Relaxed structures from a DFT study of an O vacancy near the interface of HfO2/SiO2 on Si(001)

They can include metastable forms and reference structures, such as a clean host or a free molecule. Learned potentials proposed many of the starting structures, and made any amorphous part.

A periodic cell (H4Hf33O129Si122, charge -2, net moment 2 μB), relaxed in r2SCAN:
288
Lattice="10.8885 0 0 0 10.8885 0 1.0762 -0.3654 37.9438" pbc="T T T"
O 2.895 2.729 0.135
O 8.359 8.104 0.185
Si 4.069 3.862 0.288
Si 9.498 9.266 0.262
Si 1.634 1.737 0.437
Si 2.042 7.049 0.367
Si 4.148 9.381 0.425
Si 7.235 6.974 0.51
Si 7.547 1.802 0.581
Si 9.226 3.579 0.622
Si 0.291 8.157 1.541
Si 2.876 0.054 1.618
Si 8.535 0.025 1.716
Si 5.719 2.799 1.659
Si 3.073 5.473 1.721
Si 8.354 5.392 1.805
Si 5.683 8.205 1.76
Si 0.152 2.773 1.872
Si 4.324 1.387 2.982
Si 9.838 6.803 3.004
Si 1.581 9.537 3.005
Si 1.617 4.168 3.086
Si 4.391 6.81 3.138
Si 7.093 9.582 3.061
Si 9.836 1.297 3.205
Si 6.974 4.115 3.172
Si 5.692 0.045 4.387
Si 8.404 2.717 4.435
Si 2.99 2.75 4.383
Si 0.274 5.506 4.447
Si 2.969 8.204 4.385
Si 8.469 8.178 4.377
Si 0.321 -0.042 4.497
Si 5.701 5.484 4.542
Si 1.674 1.382 5.796
Si 7.048 1.379 5.789
Si 4.316 4.092 5.813
Si 9.793 4.099 5.776
Si 7.123 6.849 5.814
Si 1.635 6.862 5.787
Si 9.807 9.507 5.806
Si 4.349 9.556 5.764
Si 8.437 0.018 7.106
Si 0.282 2.744 7.125
Si 5.712 2.747 7.139
Si 2.98 5.492 7.13
Si 5.732 8.212 7.133
Si 3.026 0.033 7.159
Si 8.465 5.463 7.162
Si 0.285 8.175 7.167
Si 4.39 1.398 8.525
Si 9.792 1.379 8.478
Si 1.631 4.135 8.485
Si 7.079 4.095 8.505
Si 4.369 6.83 8.49
Si 9.825 6.82 8.535
Si 1.657 9.541 8.508
Si 7.109 9.567 8.498
Si 11.141 -0.001 9.82
Si 3.029 2.813 9.819
Si 5.784 0.05 9.857
Si 8.436 2.728 9.857
Si 0.288 5.459 9.884
Si 5.732 5.474 9.851
Si 3.041 8.196 9.864
Si 8.458 8.2 9.86
Si 1.64 1.412 11.062
Si 9.77 4.108 11.214
Si 1.669 6.83 11.223
Si 7.091 6.84 11.209
Si 4.464 9.554 11.194
Si 7.118 1.375 11.291
Si 4.394 4.134 11.255
Si 9.802 9.549 11.26
Si 3.067 0.12 12.358
Si 11.153 2.679 12.444
Si 5.765 2.775 12.63
Si 3.056 5.533 12.612
Si 8.429 5.501 12.583
Si 5.816 8.211 12.624
Si 11.196 8.183 12.584
Si 8.437 -0.031 12.691
Si 1.632 4.049 13.738
Si 1.779 9.636 13.701
Si 4.381 1.346 13.887
Si 9.864 1.345 13.937
Si 7.081 4.169 14.023
Si 9.832 6.824 13.976
Si 4.376 6.958 14.02
Si 7.166 9.476 14.183
Si 0.657 0.187 15.127
Si 2.733 2.508 15.073
Si 11.015 5.16 15.097
Si 3.462 8.862 15.131
Si 8.761 2.983 15.183
Si 5.258 10.46 15.171
Si 5.928 5.815 15.34
O 1.669 1.38 15.605
Si 8.386 7.824 15.585
O 9.899 4.072 15.685
O 7.154 6.779 15.845
H 0.897 5.78 16.195
O 3.191 3.266 16.437
O 8.104 2.246 16.491
O 11.307 10.204 16.505
H 5.464 -0.006 16.587
O 2.79 8.853 16.649
O 5.102 5.48 16.713
O 9.066 8.004 17.095
Si 1.458 9.349 17.437
O 6.614 3.821 17.945
O 0.698 8.005 17.887
Si 7.847 2.778 18.003
Si 2.671 3.346 17.969
O 1.149 3.936 18.041
O 10.138 5.798 18.085
Si 5.343 4.793 18.153
Si 10.119 7.411 18.22
O 9.291 3.354 18.483
O 2.652 1.869 18.602
O 3.904 4.189 18.659
Si 10.583 4.352 18.7
O 1.906 10.232 18.716
O 7.24 1.608 18.92
O 5.854 5.836 19.29
Si 1.965 0.747 19.53
O 9.863 7.818 19.785
O 11.336 1.215 19.895
O 6.436 10.157 19.878
Si 7.316 0.617 20.19
O 8.918 0.343 20.319
O 10.808 4.435 20.27
Si 6.4 5.607 20.805
O 2.817 0.595 20.878
Si 10.182 1.055 21.002
O 7.827 4.899 21.009
Si 10.24 7.261 21.322
Hf 5.653 9.093 21.315
O 6.527 7.155 21.386
O 6.787 1.211 21.588
O 5.245 4.726 21.552
O 2.833 5.845 21.591
O 3.791 8.28 21.566
O 1.047 7.843 21.786
O 9.905 2.426 21.876
Hf 9.659 4.635 21.865
O 2.979 3.23 22.178
Si 3.767 4.633 22.165
Si 2.603 7.348 22.157
O 10.62 0.126 22.268
O 9.551 8.35 22.394
O 4.765 10.489 22.599
O 7.091 9.442 22.666
Hf 3.103 1.068 22.756
O 11.304 4.917 23.137
Hf 7.558 7.477 23.257
Hf 11.187 9.332 23.334
O 2.204 9.986 23.286
Hf 6.497 0.603 23.493
O 1.416 1.89 23.479
O 4.88 1.942 23.668
O 3.741 4.882 23.804
O 2.834 7.454 23.811
O 8.229 1.748 23.926
Hf 10.268 1.668 23.858
O 6.796 5.364 23.915
O 9.081 4.26 24.037
O 5.522 7.683 23.967
Hf 1.806 3.853 24.132
Hf 4.063 9.236 24.134
O 11.22 7.77 24.685
O 10.518 -0.183 24.759
Hf 10.198 5.895 24.778
Hf 7.426 3.525 24.895
O 8.563 7.459 24.939
Hf 5.147 5.928 24.961
O 5.881 10.09 24.982
O 3.46 0.338 25.054
O 11.016 3.006 25.253
O 1.204 5.431 25.512
O 6.536 1.56 25.582
Hf 4.507 2.145 25.695
O 2.688 2.997 25.821
O 5.521 3.985 25.767
Hf 1.969 7.279 25.934
O 3.498 8.745 26.026
O 3.659 6.057 26.402
O 6.556 6.325 26.475
O 8.488 9.769 26.543
O 9.627 5.968 26.688
Hf 6.662 -0.244 26.753
Hf 10.385 10.458 26.817
O 1.353 0.785 26.929
O 7.868 3.709 26.85
Hf 8.171 7.59 26.916
O 1.104 9.12 26.865
Hf 2.893 10.463 26.91
O 9.838 1.486 27.038
Hf 0.869 2.727 27.121
O 4.621 0.784 27.345
O 6.404 8.803 27.625
Hf 6.447 4.874 27.897
O 1.819 6.893 28.031
O 9.846 7.919 28.118
O 7.185 1.098 28.228
O 10.31 3.901 28.218
O 2.197 3.774 28.274
Hf 8.773 2.501 28.357
O 4.866 3.577 28.353
Hf 3.272 5.501 28.388
O 7.925 6.11 28.656
Hf 9.871 5.831 28.8
O 5.1 6.353 28.863
O 2.677 9.678 28.865
O 10.516 10.339 28.895
Hf 11.629 8.505 28.971
Hf 5.522 1.83 29.209
O 0.856 1.887 29.398
O 7.225 3.466 29.419
Hf 5.659 8.29 29.417
O 5.302 10.463 29.703
O 3.64 1.49 29.893
O 11.031 6.923 30.14
Hf 2.309 2.995 30.176
O 9.196 1.879 30.27
O 2.829 5.12 30.323
O 7.285 8.199 30.393
Hf 3.484 10.344 30.526
Hf 10.827 0.508 30.589
O 9.493 4.645 30.78
O 4.302 8.457 30.913
O 11.762 9.365 30.883
O 5.801 2.476 31.241
Hf 7.874 3.234 31.39
O 1.886 0.841 31.637
O 1.029 3.695 31.668
Si 7.658 8.416 31.947
O 3.483 3.406 32.042
Si 10.544 4.493 31.99
O 7.036 4.926 32.096
Hf 11.123 7.865 32.135
O 9.127 7.863 32.191
O 9.837 0.114 32.301
O 2.348 7.219 32.275
O 7.42 9.965 32.325
Hf 2.481 5.196 32.43
Si 4.786 2.602 32.518
O 11.192 5.816 32.639
O 7.763 1.72 32.657
O 3.169 9.842 32.733
O 6.466 7.6 32.79
Si 8.364 0.258 32.943
O 4.198 1.137 32.918
O 4.693 5.952 32.948
Si 2.695 0.478 33.018
Hf 4.014 7.959 32.973
O 9.752 3.576 33.104
Si 6.343 5.941 33.11
O 5.405 3.315 33.851
O 11.162 8.712 33.932
O 1.89 0.78 34.351
O 2.415 5.2 34.403
O 7.157 5.837 34.526
O 8.223 0.068 34.566
Si 9.966 3.437 34.76
O 3.378 7.62 34.829
O 11.491 2.887 35.111
O 9.231 7.466 35.249
O 8.773 2.506 35.287
O 3.466 2.551 35.349
O 9.608 4.912 35.306
Si 5.093 2.805 35.386
Si 2.414 6.441 35.439
Si 10.734 8.129 35.366
O 6.178 1.577 35.54
Si 1.94 1.958 35.476
Si 8.457 6.061 35.492
Si 7.79 1.243 35.588
O 11.79 6.957 35.726
O 5.44 3.82 36.617
O 10.815 9.217 36.601
O 1.874 1.267 36.94
O 2.862 5.893 36.905
O 7.851 6.005 36.998
O 8.145 0.783 37.086
H 10.786 3.647 37.239
H 5.876 9.586 37.159
O 4.153 7.875 37.872

A periodic cell (H4Hf33O129Si122), relaxed in r2SCAN:
288
Lattice="10.8885 0 0 0 10.8885 0 1.0762 -0.3654 37.9438" pbc="T T T"
O 2.899 2.741 0.141
O 8.363 8.122 0.178
Si 9.505 9.281 0.236
Si 4.075 3.871 0.275
Si 1.635 1.75 0.437
Si 2.044 7.056 0.354
Si 4.147 9.392 0.384
Si 7.242 6.988 0.496
Si 7.557 1.823 0.569
Si 9.238 3.605 0.595
Si 0.298 8.177 1.521
Si 2.889 0.066 1.596
Si 5.731 2.819 1.648
Si 8.551 0.046 1.696
Si 3.087 5.49 1.706
Si 5.687 8.23 1.73
Si 8.369 5.412 1.788
Si 0.158 2.804 1.86
Si 4.335 1.403 2.958
Si 9.85 6.826 2.982
Si 1.593 9.556 2.982
Si 7.1 9.606 3.03
Si 1.628 4.193 3.067
Si 4.405 6.834 3.114
Si 9.846 1.322 3.185
Si 6.99 4.138 3.152
Si 5.706 0.068 4.368
Si 8.419 2.743 4.429
Si 3.004 2.773 4.363
Si 0.288 5.534 4.43
Si 2.985 8.226 4.371
Si 8.478 8.206 4.354
Si 0.335 -0.014 4.478
Si 5.719 5.511 4.524
Si 4.365 9.584 5.745
Si 1.687 1.41 5.776
Si 7.057 1.404 5.772
Si 4.33 4.12 5.788
Si 9.811 4.131 5.759
Si 1.648 6.889 5.77
Si 7.138 6.878 5.793
Si 9.816 9.538 5.781
Si 8.452 0.047 7.096
Si 3.043 0.064 7.146
Si 0.301 2.776 7.116
Si 5.724 2.78 7.128
Si 2.996 5.52 7.119
Si 5.75 8.244 7.122
Si 8.482 5.496 7.151
Si 0.298 8.209 7.153
Si 4.404 1.432 8.513
Si 9.81 1.409 8.463
Si 7.095 4.129 8.49
Si 1.648 4.168 8.475
Si 4.387 6.86 8.473
Si 9.841 6.855 8.523
Si 1.671 9.576 8.49
Si 7.125 9.601 8.487
Si 11.162 0.035 9.813
Si 3.047 2.848 9.819
Si 8.457 2.763 9.848
Si 5.751 5.509 9.843
Si 5.803 0.089 9.851
Si 0.308 5.496 9.879
Si 3.058 8.23 9.851
Si 8.478 8.239 9.857
Si 1.653 1.45 11.059
Si 9.788 4.144 11.204
Si 4.413 4.175 11.248
Si 1.689 6.87 11.213
Si 7.106 6.878 11.196
Si 4.478 9.593 11.177
Si 7.139 1.416 11.281
Si 9.825 9.589 11.253
Si 3.085 0.156 12.351
Si 11.169 2.721 12.452
Si 5.791 2.821 12.623
Si 8.443 5.538 12.574
Si 3.077 5.577 12.607
Si 11.221 8.223 12.578
Si 5.835 8.256 12.611
Si 8.464 0.017 12.684
Si 1.658 4.091 13.734
Si 1.797 9.679 13.697
Si 4.413 1.383 13.864
Si 9.876 1.394 13.948
Si 7.095 4.219 14.022
Si 9.853 6.859 13.953
Si 4.398 7.005 14.007
Si 7.192 9.522 14.16
Si 0.682 0.24 15.12
Si 2.775 2.546 15.052
Si 11.037 5.205 15.086
Si 3.503 8.919 15.111
Si 8.769 3.038 15.192
Si 5.298 10.511 15.155
Si 5.944 5.873 15.337
Si 8.408 7.871 15.548
O 1.701 1.431 15.587
O 9.918 4.122 15.682
O 7.178 6.832 15.834
H 0.921 5.842 16.169
O 3.267 3.288 16.413
O 8.086 2.333 16.504
O 11.346 10.262 16.499
H 5.496 0.043 16.572
O 2.864 8.947 16.638
O 5.101 5.566 16.706
O 9.112 8.071 17.042
Si 1.51 9.4 17.408
O 0.773 8.021 17.786
Si 2.707 3.383 17.929
O 1.181 3.971 17.941
Si 7.851 2.889 18.012
O 6.649 3.967 17.966
O 10.171 5.862 18.05
Si 10.183 7.477 18.139
Si 5.337 4.892 18.153
O 9.322 3.424 18.466
O 2.669 1.911 18.578
O 3.915 4.239 18.643
Si 10.636 4.404 18.622
O 1.922 10.259 18.714
O 7.232 1.742 18.952
O 5.771 5.959 19.306
Si 1.982 0.788 19.5
O 9.969 7.95 19.696
O 11.355 1.259 19.869
O 6.421 10.261 19.855
Si 7.32 0.706 20.18
O 10.913 4.475 20.188
O 8.915 0.384 20.274
O 2.842 0.63 20.848
O 7.805 4.915 20.821
Si 6.4 5.687 20.782
Si 10.183 1.093 20.951
Si 10.368 7.332 21.188
Hf 5.694 9.126 21.256
O 6.626 7.218 21.403
O 3.877 8.24 21.502
O 6.826 1.277 21.609
O 5.255 4.852 21.607
Hf 9.639 4.707 21.664
O 2.777 5.827 21.683
O 1.133 7.913 21.731
O 9.878 2.449 21.838
Si 2.667 7.378 22.137
O 10.639 0.14 22.209
O 2.973 3.251 22.191
Si 3.786 4.645 22.216
O 9.639 8.36 22.324
O 7.146 9.559 22.604
O 4.803 10.471 22.598
Hf 3.106 1.046 22.73
O 10.963 4.665 23.247
O 8.817 5.96 23.173
O 2.262 9.995 23.247
Hf 7.691 7.677 23.254
Hf 11.25 9.377 23.28
Hf 6.496 0.628 23.472
O 1.423 1.87 23.489
O 4.836 1.909 23.681
Hf 10.295 1.627 23.812
O 2.9 7.495 23.785
O 3.745 4.843 23.864
O 8.272 1.894 24.005
O 5.668 7.529 24.01
Hf 1.754 3.859 24.104
O 6.726 4.762 24.116
Hf 4.154 9.2 24.167
O 10.5 -0.207 24.734
Hf 10.194 6.118 24.713
O 11.276 7.824 24.652
Hf 5.249 5.775 25.021
O 8.565 7.735 25.016
O 5.952 10.024 24.961
O 3.472 0.25 25.074
O 10.864 2.995 25.239
Hf 7.319 3.295 25.229
O 1.212 5.473 25.374
O 6.452 1.461 25.572
Hf 4.38 2.073 25.696
O 2.575 2.959 25.76
Hf 2.053 7.24 25.939
O 3.559 8.71 26.043
O 5.446 3.814 26.102
O 3.692 6.004 26.398
O 6.6 6.215 26.524
O 9.547 5.917 26.57
O 8.457 9.819 26.669
Hf 10.383 10.428 26.827
Hf 6.614 10.594 26.811
O 1.342 0.752 26.908
O 1.127 9.084 26.851
Hf 2.867 10.402 26.94
Hf 8.133 7.588 26.963
O 9.823 1.446 27.096
Hf 0.808 2.687 27.108
O 7.891 3.692 27.055
O 4.56 0.795 27.369
O 6.357 8.743 27.622
O 1.818 6.834 27.992
O 9.874 7.856 28.047
Hf 6.432 4.852 28.078
O 7.145 1.1 28.236
O 2.189 3.716 28.23
O 10.316 3.864 28.217
Hf 3.283 5.436 28.415
Hf 8.794 2.433 28.479
O 4.805 3.638 28.653
O 7.95 6.097 28.714
Hf 9.882 5.789 28.771
O 5.093 6.352 28.899
O 2.685 9.608 28.869
O 10.537 10.277 28.898
Hf 11.644 8.454 28.958
Hf 5.5 1.805 29.29
O 0.837 1.842 29.409
O 7.235 3.409 29.515
Hf 5.635 8.295 29.456
O 5.273 10.432 29.707
O 3.611 1.431 29.931
O 11.013 6.888 30.11
Hf 2.301 2.968 30.154
O 2.731 5.116 30.307
O 9.205 1.803 30.356
O 7.285 8.212 30.389
Hf 10.843 0.441 30.623
Hf 3.439 10.296 30.559
O 9.508 4.586 30.76
O 4.285 8.433 30.943
O 0.918 9.31 30.874
O 5.823 2.371 31.303
Hf 7.888 3.184 31.483
O 1.86 0.781 31.665
O 1.04 3.627 31.686
O 3.517 3.402 31.986
Si 10.556 4.442 31.972
Si 7.661 8.376 31.952
O 7.021 4.88 32.113
Hf 11.124 7.817 32.133
O 9.127 7.809 32.175
O 9.848 0.024 32.324
O 2.348 7.182 32.288
Hf 2.486 5.16 32.441
O 7.422 9.914 32.369
Si 4.771 2.565 32.535
O 11.199 5.771 32.611
O 7.79 1.66 32.724
O 6.458 7.553 32.772
O 3.161 9.808 32.762
Si 8.383 0.191 32.987
O 4.15 1.125 32.955
O 4.678 5.917 32.962
Hf 4.005 7.925 33.004
Si 2.667 0.436 33.053
O 9.733 3.55 33.09
Si 6.329 5.904 33.12
O 5.389 3.294 33.856
O 11.167 8.67 33.918
O 1.859 0.744 34.381
O 2.39 5.168 34.41
O 7.142 5.816 34.534
O 8.244 0.016 34.611
Si 9.954 3.416 34.755
O 3.358 7.587 34.846
O 11.48 2.871 35.102
O 9.22 7.453 35.237
O 8.764 2.485 35.286
O 9.598 4.895 35.287
O 3.454 2.527 35.354
Si 5.085 2.778 35.39
Si 2.39 6.409 35.449
Si 10.726 8.109 35.357
O 6.172 1.55 35.536
Si 1.925 1.943 35.483
Si 8.451 6.047 35.485
Si 7.785 1.218 35.591
O 11.769 6.931 35.738
O 5.442 3.808 36.605
O 10.815 9.217 36.574
O 2.849 5.871 36.914
O 1.858 1.271 36.955
O 7.858 5.998 36.996
O 8.134 0.784 37.098
H 5.868 9.593 37.114
H 10.805 3.676 37.216
O 4.151 7.879 37.848

A periodic cell (H4Hf33O129Si122), relaxed in r2SCAN:
288
Lattice="10.8885 0 0 0 10.8885 0 1.0762 -0.3654 37.9438" pbc="T T T"
O 2.89 2.747 0.137
O 8.352 8.125 0.175
Si 9.503 9.275 0.235
Si 4.075 3.869 0.261
Si 1.633 1.749 0.429
Si 2.046 7.06 0.35
Si 4.142 9.403 0.396
Si 7.235 6.984 0.48
Si 7.553 1.814 0.556
Si 9.23 3.602 0.591
Si 0.292 8.173 1.524
Si 2.881 0.074 1.608
Si 5.725 2.814 1.64
Si 8.545 0.044 1.697
Si 3.085 5.49 1.702
Si 5.682 8.227 1.728
Si 8.36 5.413 1.785
Si 0.151 2.803 1.854
Si 4.326 1.413 2.969
Si 9.836 6.83 2.989
Si 1.579 9.562 2.99
Si 7.089 9.609 3.034
Si 1.618 4.199 3.066
Si 4.394 6.839 3.117
Si 9.835 1.329 3.188
Si 6.978 4.14 3.151
Si 5.695 0.075 4.378
Si 2.991 2.784 4.375
Si 8.407 2.752 4.435
Si 0.278 5.54 4.437
Si 2.973 8.234 4.38
Si 8.465 8.213 4.366
Si 0.32 -0.005 4.489
Si 5.707 5.516 4.529
Si 1.67 1.423 5.79
Si 7.043 1.417 5.784
Si 4.315 4.135 5.804
Si 9.795 4.143 5.772
Si 1.632 6.901 5.783
Si 7.12 6.888 5.806
Si 4.349 9.595 5.759
Si 9.8 9.552 5.797
Si 8.436 0.065 7.117
Si 0.283 2.791 7.135
Si 5.709 2.794 7.147
Si 2.981 5.537 7.139
Si 5.732 8.256 7.141
Si 3.025 0.077 7.164
Si 8.465 5.51 7.169
Si 0.281 8.224 7.17
Si 4.384 1.448 8.533
Si 9.789 1.432 8.491
Si 7.075 4.148 8.514
Si 1.628 4.187 8.496
Si 4.367 6.88 8.503
Si 9.82 6.875 8.544
Si 1.649 9.595 8.516
Si 7.102 9.621 8.506
Si 11.14 0.058 9.845
Si 3.027 2.866 9.841
Si 5.781 0.108 9.879
Si 8.434 2.788 9.883
Si 0.287 5.519 9.904
Si 5.732 5.528 9.874
Si 3.036 8.254 9.884
Si 8.454 8.264 9.878
Si 1.633 1.476 11.091
Si 9.765 4.176 11.24
Si 1.663 6.894 11.247
Si 7.083 6.911 11.225
Si 4.453 9.622 11.217
Si 7.109 1.44 11.318
Si 4.391 4.189 11.278
Si 9.791 9.618 11.284
Si 3.066 0.195 12.397
Si 11.149 2.75 12.484
Si 3.053 5.591 12.636
Si 8.424 5.587 12.61
Si 11.192 8.259 12.608
Si 8.428 0.044 12.728
Si 5.758 2.838 12.672
Si 5.806 8.279 12.652
Si 1.764 9.718 13.726
Si 1.632 4.119 13.778
Si 4.371 1.416 13.943
Si 9.849 1.43 13.98
Si 7.065 4.266 14.043
Si 9.827 6.916 14.004
Si 4.365 7.019 14.041
Si 7.14 9.557 14.214
Si 2.727 2.587 15.138
Si 11.024 5.262 15.121
Si 0.647 0.271 15.162
Si 8.755 3.105 15.197
Si 3.424 8.9 15.156
Si 5.223 10.511 15.226
Si 5.916 5.906 15.39
Si 8.372 7.922 15.611
O 1.663 1.454 15.666
O 9.908 4.173 15.707
O 7.156 6.863 15.862
H 0.911 5.887 16.213
O 8.053 2.434 16.51
O 3.192 3.364 16.492
O 11.282 10.256 16.517
H 5.437 0.035 16.643
O 2.705 8.801 16.65
O 5.107 5.631 16.789
O 9.028 8.117 17.131
Si 1.429 9.406 17.454
Si 7.846 2.959 18.026
Si 2.695 3.488 18.029
O 1.175 4.093 18.102
O 6.686 4.08 18.07
O 10.114 5.903 18.067
O 0.618 8.155 18.056
Si 5.366 4.995 18.252
Si 10.042 7.506 18.274
O 9.325 3.443 18.518
O 1.995 10.339 18.646
O 2.627 2.021 18.683
O 3.936 4.325 18.716
Si 10.587 4.483 18.708
O 7.202 1.769 18.879
O 5.825 6.078 19.394
Si 1.981 0.812 19.517
O 6.247 10.373 19.755
O 11.328 1.162 19.921
O 9.69 7.8 19.853
Si 7.221 0.762 20.128
O 8.816 0.41 20.273
O 10.757 4.617 20.291
O 2.882 0.603 20.834
Si 6.356 5.817 20.93
Si 10.121 1.026 20.974
O 7.763 5.057 21.1
Hf 5.505 9.203 21.123
Si 10.058 7.272 21.389
O 6.705 1.428 21.507
O 2.702 5.837 21.524
O 5.16 4.907 21.563
O 6.486 7.362 21.56
O 3.653 8.316 21.568
O 0.882 7.841 21.736
O 9.892 2.416 21.841
Hf 9.576 4.557 21.851
Si 2.444 7.33 22.065
O 10.502 0.074 22.247
O 2.955 3.254 22.15
Si 3.696 4.69 22.159
O 7.067 9.788 22.236
O 9.401 8.364 22.495
O 4.737 10.448 22.62
Hf 3.095 1.119 22.699
O 11.214 4.862 23.121
O 2.098 10.044 23.235
Hf 6.498 0.692 23.358
O 1.386 1.859 23.427
Hf 11.116 9.298 23.352
Hf 7.342 8.238 23.489
O 4.807 1.95 23.637
O 2.627 7.453 23.711
Hf 10.265 1.588 23.846
O 3.609 4.941 23.797
O 8.236 1.82 23.883
O 6.427 4.842 23.906
O 8.913 4.498 23.962
O 5.428 7.675 24.027
Hf 3.816 9.143 23.971
Hf 1.747 3.841 24.106
O 11.154 7.771 24.721
O 6.79 9.877 24.683
O 10.464 -0.236 24.765
Hf 10.159 5.917 24.774
Hf 7.404 3.476 24.934
O 8.478 7.402 24.904
O 3.664 0.132 25.032
Hf 5.148 5.82 24.999
O 10.932 2.952 25.22
O 6.462 1.424 25.477
O 1.144 5.379 25.487
Hf 4.477 2.084 25.686
O 2.634 2.902 25.743
O 3.472 8.637 25.916
O 5.469 3.863 26.014
Hf 1.95 7.187 25.98
O 3.611 5.96 26.383
O 6.584 6.209 26.449
O 9.609 5.906 26.66
O 8.584 9.647 26.705
Hf 6.799 10.578 26.67
O 1.442 0.693 26.864
O 7.882 3.627 26.891
Hf 8.19 7.483 26.94
O 1.146 9.031 26.887
Hf 2.961 10.339 26.918
Hf 10.461 10.381 26.858
O 9.9 1.402 27.061
Hf 0.881 2.642 27.098
O 4.622 0.753 27.337
O 6.309 8.795 27.514
Hf 6.44 4.766 27.942
O 1.824 6.796 28.03
O 9.892 7.792 28.14
O 7.221 1.014 28.157
O 2.218 3.689 28.227
O 10.34 3.834 28.19
Hf 8.81 2.431 28.367
Hf 3.312 5.409 28.406
O 4.837 3.568 28.558
O 7.943 6.038 28.644
Hf 9.893 5.748 28.829
O 5.118 6.329 28.826
O 2.764 9.551 28.841
O 10.576 10.246 28.907
Hf 11.669 8.402 28.99
Hf 5.536 1.719 29.221
O 0.888 1.805 29.366
O 7.255 3.362 29.422
Hf 5.65 8.281 29.372
O 5.319 10.431 29.718
O 3.645 1.402 29.891
Hf 2.339 2.933 30.145
O 11.072 6.832 30.153
O 9.233 1.8 30.273
O 2.797 5.071 30.305
O 7.3 8.195 30.314
Hf 3.48 10.274 30.539
Hf 10.864 0.441 30.6
O 9.524 4.578 30.755
O 4.336 8.406 30.901
O 0.954 9.287 30.878
O 5.837 2.362 31.245
Hf 7.899 3.148 31.403
O 1.896 0.772 31.641
O 1.054 3.616 31.651
Si 7.684 8.357 31.88
O 3.527 3.356 31.992
Si 10.575 4.425 31.97
O 7.054 4.842 32.076
O 9.155 7.8 32.111
Hf 11.154 7.793 32.133
O 9.866 0.028 32.297
O 2.381 7.15 32.266
O 7.449 9.892 32.315
Hf 2.511 5.128 32.431
Si 4.807 2.534 32.502
O 11.219 5.743 32.632
O 7.802 1.642 32.665
O 6.497 7.522 32.71
O 3.189 9.78 32.729
Si 8.393 0.175 32.946
O 4.198 1.085 32.922
O 4.716 5.889 32.935
Si 2.705 0.413 33.027
Hf 4.045 7.895 32.961
O 9.76 3.519 33.076
Si 6.368 5.877 33.077
O 5.418 3.262 33.83
O 11.178 8.667 33.911
O 1.898 0.723 34.357
O 2.433 5.155 34.402
O 7.177 5.8 34.496
O 8.241 0.003 34.572
Si 9.975 3.392 34.737
O 3.403 7.574 34.814
O 11.501 2.847 35.088
O 9.251 7.429 35.226
O 3.477 2.506 35.335
O 8.785 2.458 35.265
O 9.616 4.868 35.279
Si 10.751 8.096 35.35
Si 5.105 2.762 35.367
Si 2.432 6.406 35.429
O 6.189 1.534 35.526
Si 1.948 1.92 35.463
Si 8.474 6.026 35.465
Si 7.801 1.198 35.571
O 11.81 6.929 35.717
O 5.45 3.792 36.589
O 10.827 9.199 36.573
O 1.873 1.255 36.939
O 2.879 5.878 36.903
O 7.868 5.991 36.975
O 8.152 0.766 37.079
H 5.861 9.612 37.128
H 10.798 3.671 37.211
O 4.141 7.897 37.856
